Relaxed surfaces of MgZn2S3 (Cmc21)

Miller indices refer to the conventional cell with roughly a = 11.7 Å, b = 6.8 Å, c = 6.4 Å. A slab's termination, or an adsorbate's site, needn't be the most stable one. Unless it was free, the lattice is the bulk crystal's, which may come from another functional.

A (100) slab (4 Mg, 12 S and 8 Zn atoms), relaxed in r2SCAN:
24
Lattice="6.3171 0 0 0 6.7225 0 0 0 24.1621" pbc="T T F"
S 3.977 2.2 7.069
S 0.819 4.523 7.069
Zn 6.095 2.627 7.643
Zn 2.937 4.095 7.643
Mg 3.225 1.121 9.096
Mg 0.066 5.602 9.096
S 0.765 1.222 9.185
S 3.924 5.501 9.185
S 4.011 2.261 11.148
S 0.852 4.461 11.148
Zn 0.042 2.262 11.17
Zn 3.2 4.46 11.17
S 0.852 1.1 13.014
Zn 3.2 1.099 12.992
Zn 0.042 5.623 12.992
S 4.011 5.623 13.014
S 3.924 2.14 14.977
S 0.765 4.583 14.977
Mg 0.066 2.241 15.066
Mg 3.225 4.482 15.066
Zn 2.937 0.734 16.519
Zn 6.095 5.989 16.519
S 0.819 1.161 17.093
S 3.977 5.561 17.093

A (110) slab (4 Mg, 12 S and 8 Zn atoms), relaxed in r2SCAN with the first 8 atoms held:
24
Lattice="6.3171 0 0 0 6.7224 0 0 0 24.1587" pbc="T T F"
S 0.81 3.841 11.112
Zn 3.152 3.897 11.11
Mg 0.003 6.15 11.133
S 3.872 6.124 11.177
S 3.969 2.761 12.982
Zn 6.311 2.787 13.032
S 0.81 0.6 13.122
Zn 3.152 0.574 13.072
S 3.927 6.184 7.075
S 0.776 3.87 7.199
Zn 2.926 4.282 7.682
Zn 6.053 5.806 7.651
S 0.718 0.58 9.102
Mg 3.18 0.571 9.096
Zn 0.022 2.833 9.118
S 3.977 2.881 9.17
S 0.716 3.942 14.931
Mg 3.177 3.936 15.028
S 3.99 6.25 14.99
Zn 0.04 6.194 15.053
Zn 2.911 0.888 16.498
Mg 6.096 2.467 16.611
S 0.801 0.368 17.032
S 3.814 2.845 17.09

A (310) slab (8 Mg, 24 S and 16 Zn atoms), relaxed in r2SCAN:
48
Lattice="6.3171 0 0 0 11.6436 0 0 0 25.6036" pbc="T T F"
S 0.758 2.835 7.025
S 0.638 6.852 7.027
S 0.768 10.674 7.133
Mg 2.895 6.837 7.608
Zn 2.838 2.848 7.729
Zn 2.877 10.706 7.768
Zn 0.094 0.966 8.188
Mg 0.057 4.828 8.208
Zn 0.096 8.746 8.208
S 4.007 0.973 8.294
S 3.899 4.775 8.367
S 4.015 8.823 8.378
S 0.77 1.028 10.49
S 0.857 8.667 10.48
Mg 3.216 0.992 10.639
S 0.848 4.848 10.584
Zn 3.187 4.853 10.632
Zn 3.192 8.715 10.598
Zn 0.065 2.925 11.65
Zn 0.058 6.792 11.604
S 4.024 6.792 11.615
Mg 0.07 10.649 11.665
S 4.034 2.994 11.753
S 3.935 10.599 11.762
S 0.777 6.866 13.842
S 0.875 2.828 13.851
Mg 3.228 6.816 13.938
Zn 3.224 2.897 13.954
S 0.866 10.673 13.989
Zn 3.217 10.673 13.999
Zn 0.029 0.968 14.972
S 4.007 0.973 15.02
Mg 0.058 4.829 14.965
Zn 0.034 8.75 15.006
S 3.929 4.794 15.114
S 4.015 8.798 15.124
S 0.741 1.046 17.236
S 0.856 8.642 17.226
S 0.848 4.848 17.31
Mg 3.216 0.994 17.396
Zn 3.253 4.856 17.415
Zn 3.255 8.719 17.396
Zn 6.035 6.759 17.836
Zn 5.996 2.973 17.875
Mg 6.053 10.628 17.996
S 3.926 6.791 18.471
S 3.916 2.987 18.579
S 3.796 10.613 18.577

A (010) slab (8 Mg, 24 S and 16 Zn atoms), relaxed in r2SCAN:
48
Lattice="6.3171 0 0 0 11.6435 0 0 0 25.6059" pbc="T T F"
S 3.923 2.009 7.028
S 3.923 9.634 7.028
S 3.793 5.822 7.122
Zn 6.001 1.95 7.735
Mg 6.072 5.822 7.652
Zn 6.001 9.693 7.735
Mg 3.225 0 8.18
Zn 3.252 3.867 8.21
Zn 3.252 7.776 8.21
S 0.746 0 8.295
S 0.85 3.801 8.383
S 0.85 7.843 8.383
S 4.015 3.818 10.482
S 4.015 7.826 10.482
S 3.923 0 10.582
Zn 0.033 3.853 10.607
Zn 0.033 7.79 10.607
Mg 0.054 0 10.667
Zn 3.224 1.963 11.646
S 0.764 5.822 11.63
Mg 3.218 5.822 11.623
Zn 3.224 9.68 11.646
S 0.877 2.013 11.757
S 0.877 9.63 11.757
S 4.036 2.013 13.849
S 4.036 9.63 13.849
Zn 0.066 1.963 13.96
Mg 0.06 5.822 13.983
S 3.923 5.822 13.976
Zn 0.066 9.68 13.96
Mg 3.213 0 14.939
S 0.764 0 15.023
Zn 3.192 3.853 14.999
Zn 3.192 7.79 14.999
S 0.857 3.818 15.124
S 0.857 7.826 15.124
S 4.008 3.801 17.223
S 4.008 7.843 17.223
S 3.904 0 17.311
Mg 0.067 0 17.426
Zn 0.093 3.867 17.395
Zn 0.093 7.776 17.395
Zn 2.843 1.95 17.871
Zn 2.843 9.693 17.871
Mg 2.913 5.822 17.954
S 0.634 5.822 18.484
S 0.764 2.009 18.577
S 0.764 9.634 18.577
